Relaxed structures from a DFT study of these cases:
- an O vacancy with added F near the interface of amorphous Al2O3 on bixbyite In2O3(001)
- an O vacancy near the interface of amorphous Al2O3 on bixbyite In2O3(001)

They can include metastable forms and reference structures, such as a clean host or a free molecule. Learned potentials proposed many of the starting structures, and made any amorphous part.

A periodic cell (Al44FIn48O137, charge +1), relaxed in HSE06:
230
Lattice="10.1571 0 0 0 10.1571 0 0 0 26.5713" pbc="T T T"
O 8.821 6.364 0.027
O 1.811 4.354 0.1
O 6.415 4.037 0.185
O 3.801 9.632 0.311
In 2.695 7.939 1.006
In 7.823 2.689 1.118
In 0.047 4.913 1.132
In 0.133 9.856 1.072
In 5.264 0.634 1.218
In 2.68 2.778 1.183
In 7.576 7.793 1.159
In 5.364 5.478 1.322
O 9.292 1.257 2.083
O 1.206 6.448 2.088
O 6.265 9.13 2.125
O 4.125 4.092 2.196
O 3.999 6.857 2.324
O 1.67 9.243 2.405
O 3.622 1.381 2.524
O 8.697 4.125 2.49
O 6.796 6.378 2.549
O 9.045 8.684 2.477
O 6.462 1.761 2.624
O 1.327 3.658 2.617
In 7.782 0.148 3.332
In 2.629 5.265 3.31
In 0.46 7.766 3.642
In 9.96 2.685 3.685
In 5.51 7.798 3.691
In 4.875 2.714 3.751
In 2.648 0.188 4.004
In 7.774 5.234 4.082
O 1.331 1.726 4.824
O 6.416 3.693 4.819
O 9.095 6.813 4.797
O 3.979 8.748 4.753
O 8.73 1.285 4.85
O 3.633 4.152 4.89
O 1.705 6.377 4.855
O 6.773 9.202 4.856
O 6.303 6.45 5.238
O 1.236 9.123 5.187
O 4.082 1.35 5.259
O 9.191 4.039 5.254
In 0.139 0.5 6.219
In 2.672 2.712 6.231
In 7.759 2.699 6.229
In 5.206 4.907 6.243
In 0.145 5.588 6.227
In 2.655 7.787 6.215
In 7.745 7.784 6.216
In 5.209 9.979 6.217
O 6.332 1.362 7.164
O 1.258 4.05 7.2
O 4.079 6.442 7.194
O 9.175 9.119 7.168
O 8.72 6.361 7.548
O 3.635 9.202 7.536
O 1.709 1.275 7.57
O 9.108 1.723 7.624
O 6.786 4.126 7.552
O 1.327 6.812 7.63
O 6.398 8.751 7.617
O 4.019 3.667 7.657
In 7.752 0.155 8.398
In 2.674 5.239 8.432
In 4.866 7.781 8.75
In 0.494 2.687 8.76
In 5.561 2.699 8.765
In 9.941 7.776 8.759
In 2.669 0.151 9.103
In 7.766 5.238 9.092
O 6.414 6.813 9.848
O 6.777 1.272 9.905
O 4.014 1.718 9.911
O 9.114 3.66 9.85
O 1.331 8.736 9.87
O 8.716 9.187 9.932
O 1.713 4.108 9.97
O 3.649 6.354 9.967
O 1.256 1.342 10.346
O 6.358 4.056 10.298
O 9.197 6.419 10.323
O 4.09 9.129 10.301
In 5.211 0.501 11.294
In 2.685 2.665 11.328
In 7.782 2.694 11.251
In 0.149 4.865 11.293
In 5.267 5.599 11.304
In 2.692 7.774 11.285
In 7.731 7.765 11.286
In 0.125 9.961 11.302
O 4.137 4.028 12.205
O 9.131 1.324 12.274
O 1.258 6.379 12.344
O 6.283 9.103 12.251
O 6.426 1.778 12.586
O 8.772 4.108 12.624
O 6.826 6.339 12.633
O 1.687 9.099 12.617
O 1.404 3.641 12.749
O 4.044 6.859 12.718
O 9.097 8.726 12.658
O 3.651 1.278 12.793
In 7.654 0.084 13.433
In 2.772 5.246 13.424
In 4.94 2.714 13.785
In 9.998 2.662 13.795
In 0.377 7.66 13.774
In 5.558 7.723 13.973
In 7.892 5.281 14.196
In 2.622 10.128 14.177
O 0.983 1.119 14.633
O 4.041 4.343 14.912
O 7.055 8.877 14.947
O 6.675 3.587 14.975
O 8.984 6.894 14.992
O 4.205 9.084 15.012
O 8.646 1.152 15.078
O 5.793 1.255 15.143
O 9.333 4.004 15.311
O 2.017 6.062 15.273
O 6.159 6.191 15.331
O 1.158 8.697 15.44
Al 7.255 2.049 15.695
Al 10.144 0.171 15.776
Al 4.78 0.207 16.1
Al 5.821 4.672 16.131
Al 8.044 7.982 16.071
Al 3.02 4.823 16.323
O 3.353 1.189 16.383
O 1.644 3.647 16.468
Al 1.661 7.241 16.627
Al 0.068 4.502 16.696
O 9.171 9.178 16.842
Al 2.004 1.971 17.13
O 0.696 0.815 17.296
O 4.542 4.076 17.273
O 0.22 6.21 17.308
O 7.277 2.102 17.436
O 7.259 4.763 17.358
O 5.751 10.044 17.528
O 2.965 6.145 17.562
O 7.183 7.503 17.591
O 1.548 8.401 18.086
Al 0.112 9.512 18.245
O 9.675 3.714 18.299
Al 6.014 8.532 18.445
Al 7.863 3.427 18.477
O 4.316 8.121 18.525
Al 7.18 6.01 18.578
Al 6.608 0.97 18.666
O 2.322 2.856 18.731
Al 4.078 3.279 18.759
Al 10.154 6.646 19.011
Al 3.91 6.384 19.096
Al 2.863 8.77 19.24
O 5.145 1.98 19.44
F 9.598 0.461 19.455
Al 0.9 3.718 19.473
O 5.781 6.524 19.545
O 3 0.242 19.647
O 9.769 8.302 19.643
O 7.033 9.56 19.561
O 6.779 4.165 19.748
O 8.576 6.122 19.676
O 7.767 1.945 19.793
O 3.977 4.65 19.86
O 1.047 5.476 19.875
O 2.83 7.297 20.375
Al 8.512 9.267 20.561
Al 4.111 0.955 20.778
Al 6.459 2.66 20.894
O 0.364 2.803 20.926
Al 5.893 5.331 20.93
Al 8.988 1.929 21.125
Al 1.648 6.176 21.528
Al 8.546 6.451 21.456
O 3.223 2.379 21.594
Al 3.793 4.204 21.65
O 5.709 1.161 21.688
O 9.095 0.294 21.837
O 7.869 8.091 21.783
O 5.492 3.782 21.899
O 4.457 5.976 21.86
O 3.851 9.459 21.901
O 7.247 5.535 22.041
O 7.882 2.873 22.094
O 2.15 4.548 22.152
O 10.076 5.984 22.195
Al 3.925 7.645 22.202
Al 1.576 2.731 22.301
O 1.387 0.947 22.819
O 2.313 7.299 22.863
Al 2.928 0.113 23.129
Al 7.082 4.08 23.224
Al 10.073 0.063 23.323
Al 5.757 1.147 23.445
Al 6.941 8.223 23.364
O 5.234 7.696 23.567
Al 10.139 4.965 23.696
O 0.759 3.315 23.884
O 0.076 8.595 23.954
O 6.887 9.953 23.966
O 4.099 1.04 24.064
O 6.271 2.644 24.209
O 8.536 4.648 24.271
O 6.171 5.176 24.376
O 7.964 7.323 24.465
Al 1.738 7.86 24.523
O 2.503 9.451 24.58
O 9.379 1.044 24.674
O 0.924 6.061 24.733
Al 4.92 6.387 24.848
O 3.986 4.651 25.072
Al 7.877 0.33 25.361
Al 0.287 2.361 25.368
Al 2.418 5.327 25.425
Al 7.545 5.766 25.351
Al 9.458 7.788 25.425
Al 5.281 3.419 25.474
O 3.204 6.952 25.552
Al 3.217 0.62 25.662
O 1.596 1.413 26.237
O 6.042 6.735 26.313
O 0.894 8.219 26.335
O 8.587 9.146 26.306
O 4.239 2.133 26.376
O 6.948 1.133 26.548
O 9.497 3.233 26.532

A periodic cell (Al44In48O138), relaxed in r2SCAN:
230
Lattice="10.1571 0 0 0 10.1571 0 0 0 26.5713" pbc="T T T"
O 8.831 6.338 0.022
O 6.463 4.053 0.145
O 1.857 4.391 0.112
O 3.825 9.635 0.295
In 2.714 7.935 0.977
In 0.155 9.866 1.026
In 7.845 2.697 1.106
In 0.066 4.933 1.117
In 7.575 7.791 1.125
In 5.281 0.65 1.205
In 2.702 2.782 1.16
In 5.372 5.475 1.291
O 9.315 1.26 2.073
O 1.223 6.46 2.081
O 6.269 9.133 2.113
O 4.151 4.088 2.188
O 4.011 6.857 2.316
O 1.686 9.249 2.391
O 3.637 1.383 2.514
O 8.71 4.133 2.488
O 6.805 6.378 2.533
O 9.055 8.683 2.453
O 6.483 1.774 2.626
O 1.346 3.661 2.61
In 7.8 0.143 3.311
In 2.645 5.272 3.297
In 0.467 7.778 3.622
In 4.888 2.714 3.745
In 9.971 2.69 3.671
In 5.516 7.798 3.674
In 2.653 0.19 3.987
In 7.78 5.239 4.07
O 3.983 8.748 4.746
O 8.734 1.284 4.845
O 1.338 1.731 4.816
O 6.423 3.697 4.817
O 1.712 6.378 4.85
O 9.101 6.823 4.788
O 6.782 9.207 4.848
O 3.637 4.158 4.885
O 6.304 6.454 5.232
O 1.236 9.126 5.182
O 4.087 1.353 5.256
O 9.198 4.04 5.252
In 0.141 0.502 6.213
In 2.673 2.715 6.226
In 7.763 2.7 6.223
In 5.209 4.91 6.24
In 0.148 5.594 6.219
In 2.656 7.79 6.209
In 7.748 7.787 6.209
In 5.211 9.977 6.209
O 6.33 1.364 7.16
O 1.255 4.051 7.197
O 4.081 6.445 7.191
O 9.179 9.119 7.169
O 8.716 6.359 7.544
O 3.632 9.207 7.534
O 1.709 1.275 7.567
O 9.105 1.725 7.625
O 6.787 4.127 7.55
O 1.327 6.818 7.631
O 6.398 8.748 7.616
O 4.015 3.667 7.656
In 7.75 0.155 8.404
In 2.67 5.24 8.436
In 0.489 2.688 8.764
In 5.554 2.696 8.769
In 4.861 7.783 8.755
In 9.937 7.776 8.767
In 2.662 0.15 9.107
In 7.76 5.24 9.095
O 6.767 1.265 9.91
O 4.001 1.72 9.909
O 9.102 3.655 9.85
O 6.411 6.817 9.851
O 1.327 8.734 9.877
O 8.709 9.188 9.942
O 1.706 4.107 9.972
O 3.642 6.355 9.968
O 1.24 1.338 10.35
O 6.346 4.056 10.299
O 9.191 6.418 10.326
O 4.085 9.127 10.308
In 5.195 0.5 11.312
In 2.668 2.658 11.339
In 7.769 2.692 11.262
In 0.134 4.859 11.306
In 5.258 5.599 11.316
In 2.683 7.776 11.301
In 7.726 7.765 11.302
In 0.12 9.955 11.329
O 4.121 4.022 12.195
O 9.116 1.319 12.28
O 1.242 6.383 12.338
O 6.266 9.095 12.268
O 6.407 1.782 12.591
O 8.746 4.11 12.631
O 6.821 6.337 12.642
O 1.682 9.1 12.64
O 4.037 6.858 12.719
O 9.091 8.714 12.679
O 3.626 1.265 12.795
O 1.379 3.637 12.753
In 2.748 5.247 13.427
In 7.64 0.075 13.459
In 4.907 2.711 13.8
In 9.971 2.659 13.819
In 0.379 7.646 13.817
In 5.543 7.723 13.998
In 7.875 5.294 14.22
In 2.602 10.135 14.225
O 0.958 1.129 14.66
O 3.978 4.324 14.902
O 6.642 3.575 14.967
O 8.965 6.912 15.031
O 7.048 8.872 14.981
O 4.182 9.05 15.037
O 5.774 1.215 15.117
O 8.632 1.155 15.086
O 9.312 4.027 15.312
O 1.999 6.123 15.265
O 6.109 6.17 15.325
O 1.131 8.734 15.468
Al 7.221 2.033 15.681
Al 10.134 0.174 15.837
Al 4.774 0.18 16.113
Al 8.05 8.014 16.135
Al 5.832 4.663 16.157
O 3.336 1.181 16.348
Al 2.997 4.849 16.322
O 1.626 3.668 16.451
Al 0.045 4.509 16.709
Al 1.636 7.285 16.663
O 9.153 9.211 16.918
Al 2 1.989 17.124
O 0.68 0.865 17.326
O 4.529 4.096 17.27
O 7.269 4.763 17.332
O 0.209 6.219 17.306
O 7.221 2.11 17.404
O 5.75 10.017 17.526
O 2.937 6.159 17.569
O 7.16 7.479 17.609
O 1.51 8.451 18.108
O 9.664 3.706 18.291
Al 0.068 9.624 18.394
Al 7.843 3.412 18.466
O 4.284 8.128 18.51
Al 6 8.51 18.494
Al 7.153 5.973 18.602
Al 6.608 0.949 18.66
O 2.331 2.873 18.713
Al 4.081 3.297 18.768
Al 10.139 6.63 19.016
Al 3.895 6.397 19.099
Al 2.839 8.788 19.242
O 5.12 1.98 19.425
Al 0.896 3.709 19.47
O 2.997 0.259 19.648
O 5.766 6.566 19.572
O 6.991 9.551 19.595
O 9.563 0.46 19.675
O 7.703 1.988 19.726
O 6.734 4.216 19.702
O 8.572 6.062 19.659
O 9.781 8.215 19.732
O 3.966 4.667 19.872
O 1.062 5.468 19.861
O 2.842 7.302 20.39
Al 8.561 9.317 20.571
Al 4.13 0.97 20.758
Al 9.074 1.756 20.934
Al 6.501 2.661 20.893
O 0.389 2.814 20.922
Al 5.9 5.345 20.95
Al 8.559 6.474 21.421
Al 1.645 6.183 21.512
O 3.233 2.381 21.605
O 5.724 1.161 21.672
Al 3.803 4.2 21.669
O 7.856 8.086 21.768
O 5.516 3.775 21.894
O 4.468 5.965 21.897
O 3.863 9.461 21.896
O 8.976 0.284 22.003
O 7.956 2.851 22.002
O 7.278 5.531 22.038
O 2.154 4.561 22.165
O 10.082 5.994 22.184
Al 3.931 7.649 22.186
Al 1.571 2.729 22.288
O 1.383 0.947 22.824
O 2.322 7.299 22.863
Al 2.934 0.127 23.111
Al 7.158 4.03 23.17
Al 10.064 0.071 23.346
Al 6.965 8.209 23.344
Al 5.786 1.121 23.422
O 5.251 7.69 23.554
Al 0 4.958 23.665
O 0.797 3.32 23.901
O 4.12 1.05 24.047
O 0.091 8.592 23.963
O 6.877 9.924 23.994
O 6.338 2.605 24.189
O 8.565 4.609 24.262
O 6.184 5.115 24.36
O 7.974 7.281 24.453
Al 1.751 7.871 24.507
O 2.524 9.459 24.574
O 9.406 1.035 24.738
O 0.908 6.066 24.733
Al 4.933 6.366 24.793
O 3.98 4.634 25.002
Al 7.559 5.715 25.339
Al 7.883 0.318 25.359
Al 0.307 2.365 25.367
Al 5.328 3.446 25.4
Al 2.421 5.323 25.383
Al 9.473 7.75 25.401
O 3.217 6.945 25.528
Al 3.252 0.628 25.64
O 1.628 1.418 26.239
O 6.043 6.725 26.28
O 0.909 8.211 26.333
O 8.593 9.115 26.286
O 4.282 2.151 26.355
O 9.535 3.245 26.541
O 6.981 1.123 26.567
